Relaxed structures from a DFT study of SiMe3(OH) adsorbed on Si(100)-(2×1), with one H on each dimer atom

They can include metastable forms and reference structures, such as a clean host or a free molecule. Learned potentials proposed many of the starting structures, and made any amorphous part.

A slab (C3H34OSi57), relaxed in r2SCAN+rVV10 with the first 32 atoms held:
95
Lattice="10.8715 0 0 0 10.8715 0 0 0 31" pbc="T T F"
H 0.806 0.806 5.006
H 6.239 0.804 5
H 1.912 1.912 5.006
H 7.35 1.914 5
H 3.524 3.524 5.006
H 8.957 3.522 5
H 4.63 4.63 5.006
H 10.068 4.632 5
H 0.804 6.239 5
H 6.242 6.242 5.006
H 7.348 7.348 5.006
H 1.914 7.35 5
H 3.522 8.957 5
H 8.959 8.959 5.006
H 4.632 10.068 5
H 10.066 10.066 5.006
Si 0 0 5.928
Si 5.436 0 5.928
Si 2.718 2.718 5.928
Si 8.154 2.718 5.928
Si 0 5.436 5.928
Si 5.436 5.436 5.928
Si 2.718 8.154 5.928
Si 8.154 8.154 5.928
Si 4.077 1.359 7.287
Si 9.513 1.359 7.287
Si 1.359 4.077 7.287
Si 6.795 4.077 7.287
Si 4.077 6.795 7.287
Si 9.513 6.795 7.287
Si 1.359 9.513 7.287
Si 6.795 9.513 7.287
Si 8.131 0.023 8.643
Si 5.458 2.697 8.644
Si 10.848 2.742 8.643
Si 8.176 5.414 8.644
Si 2.695 5.459 8.644
Si 0.026 8.13 8.645
Si 5.412 8.176 8.643
Si 2.741 10.846 8.643
Si 1.359 1.358 9.914
Si 4.08 4.082 9.921
Si 6.792 6.793 9.919
Si 9.514 9.512 9.916
Si 6.795 1.36 10.082
Si 9.515 4.08 10.083
Si 1.363 6.795 10.088
Si 4.072 9.506 10.084
Si -0.001 0.003 11.231
Si 2.718 2.717 11.227
Si 5.428 5.447 11.245
Si 8.155 8.151 11.228
Si 8.153 2.723 11.48
Si 0.002 5.438 11.487
Si 2.719 8.149 11.498
Si 5.435 10.865 11.475
Si 9.585 1.287 12.719
Si 4.007 1.433 12.712
Si 1.44 4 12.723
Si 6.721 4.156 12.722
Si 9.437 6.873 12.726
Si 6.867 9.431 12.714
Si 1.273 9.585 12.725
Si 4.15 6.721 12.757
Si 2.205 0.518 13.92
Si 0.5 2.217 13.94
Si 4.936 3.215 13.934
Si 3.233 4.912 13.947
Si 7.65 5.943 13.945
Si 10.347 8.674 13.943
Si 8.647 10.372 13.931
Si 5.952 7.649 13.954
H 2.591 0.143 15.321
H 0.135 2.586 15.34
H 5.312 2.829 15.328
H 8.033 5.564 15.339
H 5.613 8.049 15.348
H 10.693 8.321 15.347
H 8.266 10.751 15.325
H 2.86 5.224 15.352
H 2.69 8.974 15.398
O 2.667 8.039 15.621
H 1.16 5.677 16.869
H 4.328 6.012 17.256
H 0.135 7.046 17.294
Si 2.526 7.714 17.25
C 1.087 6.558 17.51
C 4.098 6.905 17.842
H 4.95 7.583 17.758
H 1.33 9.818 17.795
H 3.072 10.015 18.016
C 2.237 9.323 18.152
H 1.057 6.21 18.546
H 4.013 6.602 18.889
H 2.121 9.157 19.225

A slab (C3H34OSi57), relaxed in r2SCAN+rVV10 with the first 32 atoms held:
95
Lattice="10.8715 0 0 0 10.8715 0 0 0 31" pbc="T T F"
H 0.806 0.806 5.006
H 6.239 0.804 5
H 1.912 1.912 5.006
H 7.35 1.914 5
H 3.524 3.524 5.006
H 8.957 3.522 5
H 4.63 4.63 5.006
H 10.068 4.632 5
H 0.804 6.239 5
H 6.242 6.242 5.006
H 7.348 7.348 5.006
H 1.914 7.35 5
H 3.522 8.957 5
H 8.959 8.959 5.006
H 4.632 10.068 5
H 10.066 10.066 5.006
Si 0 0 5.928
Si 5.436 0 5.928
Si 2.718 2.718 5.928
Si 8.154 2.718 5.928
Si 0 5.436 5.928
Si 5.436 5.436 5.928
Si 2.718 8.154 5.928
Si 8.154 8.154 5.928
Si 4.077 1.359 7.287
Si 9.513 1.359 7.287
Si 1.359 4.077 7.287
Si 6.795 4.077 7.287
Si 4.077 6.795 7.287
Si 9.513 6.795 7.287
Si 1.359 9.513 7.287
Si 6.795 9.513 7.287
Si 8.133 0.022 8.644
Si 5.459 2.694 8.642
Si 10.85 2.739 8.645
Si 8.178 5.412 8.643
Si 2.694 5.462 8.643
Si 0.023 8.132 8.644
Si 5.41 8.178 8.644
Si 2.74 10.849 8.645
Si 1.357 1.355 9.922
Si 4.076 4.077 9.913
Si 6.795 6.796 9.914
Si 9.518 9.516 9.921
Si 6.793 1.357 10.082
Si 9.514 4.077 10.083
Si 1.362 6.801 10.085
Si 4.072 9.511 10.087
Si 2.716 2.721 11.229
Si 5.442 5.429 11.228
Si 8.152 8.156 11.228
Si 0.011 10.861 11.248
Si 5.43 0.001 11.483
Si 8.156 2.712 11.48
Si 0.001 5.441 11.479
Si 2.714 8.16 11.498
Si 9.588 1.28 12.723
Si 3.994 1.437 12.721
Si 1.433 4.006 12.719
Si 6.722 4.145 12.72
Si 4.155 6.71 12.716
Si 9.44 6.877 12.716
Si 6.872 9.441 12.72
Si 1.286 9.586 12.764
Si 0.501 2.222 13.937
Si 4.932 3.219 13.939
Si 3.23 4.919 13.939
Si 7.661 5.931 13.931
Si 5.963 7.632 13.922
Si 8.659 10.363 13.946
Si 2.205 0.526 13.953
Si 10.356 8.656 13.958
H 0.122 2.606 15.331
H 5.307 2.842 15.335
H 2.862 5.296 15.336
H 8.03 5.564 15.331
H 3.413 7.776 15.287
H 5.594 7.989 15.327
H 8.27 10.744 15.337
H 2.59 0.219 15.357
H 10.687 8.255 15.351
O 2.691 8.278 15.676
H 1.004 10.227 17.202
H 4.167 10.629 17.159
Si 2.817 8.547 17.314
H 5.207 9.228 17.42
H 0.372 8.654 17.69
C 4.251 9.681 17.695
C 1.21 9.342 17.809
H 3.989 6.432 17.874
H 2.239 6.234 17.995
C 3.065 6.92 18.195
H 4.292 9.905 18.765
H 1.24 9.657 18.855
H 3.13 7.061 19.277

A slab (C3H34OSi57), relaxed in r2SCAN+rVV10 with the first 32 atoms held:
95
Lattice="10.8715 0 0 0 10.8715 0 0 0 31" pbc="T T F"
H 0.806 0.806 5.006
H 6.239 0.804 5
H 1.912 1.912 5.006
H 7.35 1.914 5
H 3.524 3.524 5.006
H 8.957 3.522 5
H 4.63 4.63 5.006
H 10.068 4.632 5
H 0.804 6.239 5
H 6.242 6.242 5.006
H 7.348 7.348 5.006
H 1.914 7.35 5
H 3.522 8.957 5
H 8.959 8.959 5.006
H 4.632 10.068 5
H 10.066 10.066 5.006
Si 0 0 5.928
Si 5.436 0 5.928
Si 2.718 2.718 5.928
Si 8.154 2.718 5.928
Si 0 5.436 5.928
Si 5.436 5.436 5.928
Si 2.718 8.154 5.928
Si 8.154 8.154 5.928
Si 4.077 1.359 7.287
Si 9.513 1.359 7.287
Si 1.359 4.077 7.287
Si 6.795 4.077 7.287
Si 4.077 6.795 7.287
Si 9.513 6.795 7.287
Si 1.359 9.513 7.287
Si 6.795 9.513 7.287
Si 8.132 0.021 8.645
Si 5.459 2.695 8.643
Si 10.848 2.744 8.643
Si 8.178 5.414 8.644
Si 2.692 5.46 8.644
Si 0.023 8.13 8.645
Si 5.414 8.176 8.644
Si 2.742 10.848 8.643
Si 1.359 1.36 9.914
Si 4.076 4.077 9.915
Si 6.798 6.797 9.92
Si 9.51 9.508 9.921
Si 6.795 1.359 10.082
Si 9.518 4.083 10.085
Si 1.355 6.794 10.087
Si 4.076 9.51 10.083
Si 0 0.001 11.227
Si 2.719 2.715 11.231
Si 5.434 5.438 11.228
Si 8.162 8.143 11.246
Si 8.154 2.725 11.476
Si 10.87 5.441 11.498
Si 2.716 8.152 11.486
Si 5.437 10.867 11.48
Si 9.583 1.285 12.713
Si 4.005 1.432 12.72
Si 1.444 4.004 12.725
Si 6.721 4.158 12.714
Si 4.152 6.717 12.726
Si 6.869 9.433 12.723
Si 1.278 9.59 12.721
Si 9.44 6.867 12.759
Si 2.218 0.501 13.939
Si 0.513 2.199 13.92
Si 4.941 3.218 13.931
Si 3.241 4.917 13.943
Si 5.939 7.646 13.945
Si 10.359 8.677 13.947
Si 8.655 10.373 13.936
Si 7.637 5.939 13.954
H 2.584 0.131 15.34
H 0.13 2.573 15.322
H 5.322 2.841 15.326
H 2.89 5.272 15.346
H 7.972 5.538 15.348
H 5.556 8.026 15.338
H 8.279 10.758 15.33
H 0.057 4.602 15.401
H 10.738 8.363 15.351
O 0.026 5.537 15.625
H 1.559 7.875 16.899
H 9.237 7.598 17.195
Si 0.141 5.869 17.255
H 2.545 6.484 17.348
C 1.599 6.994 17.544
H 8.584 6.048 17.722
H 1.28 3.744 17.846
C 9.445 6.715 17.803
H 10.4 3.583 18.015
C 0.373 4.259 18.172
H 1.617 7.343 18.58
H 9.52 7.039 18.845
H 0.461 4.429 19.248

A slab (C3H34OSi57), relaxed in r2SCAN+rVV10 with the first 32 atoms held:
95
Lattice="10.8715 0 0 0 10.8715 0 0 0 31" pbc="T T F"
H 0.806 0.806 5.006
H 6.239 0.804 5
H 1.912 1.912 5.006
H 7.35 1.914 5
H 3.524 3.524 5.006
H 8.957 3.522 5
H 4.63 4.63 5.006
H 10.068 4.632 5
H 0.804 6.239 5
H 6.242 6.242 5.006
H 7.348 7.348 5.006
H 1.914 7.35 5
H 3.522 8.957 5
H 8.959 8.959 5.006
H 4.632 10.068 5
H 10.066 10.066 5.006
Si 0 0 5.928
Si 5.436 0 5.928
Si 2.718 2.718 5.928
Si 8.154 2.718 5.928
Si 0 5.436 5.928
Si 5.436 5.436 5.928
Si 2.718 8.154 5.928
Si 8.154 8.154 5.928
Si 4.077 1.359 7.287
Si 9.513 1.359 7.287
Si 1.359 4.077 7.287
Si 6.795 4.077 7.287
Si 4.077 6.795 7.287
Si 9.513 6.795 7.287
Si 1.359 9.513 7.287
Si 6.795 9.513 7.287
Si 8.131 0.022 8.643
Si 5.458 2.695 8.643
Si 10.849 2.743 8.643
Si 8.179 5.414 8.643
Si 2.693 5.459 8.644
Si 0.024 8.129 8.645
Si 5.413 8.177 8.643
Si 2.741 10.848 8.643
Si 1.36 1.361 9.916
Si 4.073 4.076 9.918
Si 6.797 6.796 9.916
Si 9.511 9.509 9.919
Si 6.794 1.358 10.081
Si 9.52 4.084 10.084
Si 1.358 6.793 10.089
Si 4.073 9.509 10.083
Si 0.002 -0.001 11.227
Si 2.712 2.72 11.238
Si 5.434 5.438 11.227
Si 8.157 8.148 11.239
Si 8.158 2.723 11.472
Si 0.003 5.439 11.5
Si 2.716 8.151 11.489
Si 5.433 10.868 11.479
Si 9.588 1.287 12.711
Si 4.001 1.431 12.719
Si 1.441 4.005 12.743
Si 6.722 4.153 12.709
Si 4.153 6.713 12.727
Si 9.441 6.876 12.745
Si 6.867 9.436 12.72
Si 1.278 9.589 12.725
Si 2.214 0.502 13.943
Si 0.508 2.201 13.937
Si 4.944 3.216 13.929
Si 3.244 4.914 13.949
Si 7.637 5.943 13.936
Si 5.938 7.649 13.944
Si 10.35 8.683 13.947
Si 8.65 10.38 13.93
H 2.586 0.127 15.34
H 0.113 2.559 15.335
H 5.33 2.837 15.322
H 10.357 4.903 15.341
H 7.994 5.542 15.331
H 5.564 8.021 15.342
H 8.273 10.764 15.324
H 2.921 5.269 15.356
H 10.707 8.368 15.356
O 0.133 5.567 15.591
H 1.525 7.93 16.831
Si 0.291 5.816 17.232
H 2.642 6.61 17.177
C 1.675 7.04 17.445
H 9.282 7.423 17.421
H 1.616 3.767 17.651
H 8.746 5.789 17.812
C 9.57 6.498 17.927
H 10.774 3.469 17.952
C 0.705 4.201 18.071
H 1.733 7.363 18.488
H 9.668 6.716 18.994
H 0.864 4.34 19.143
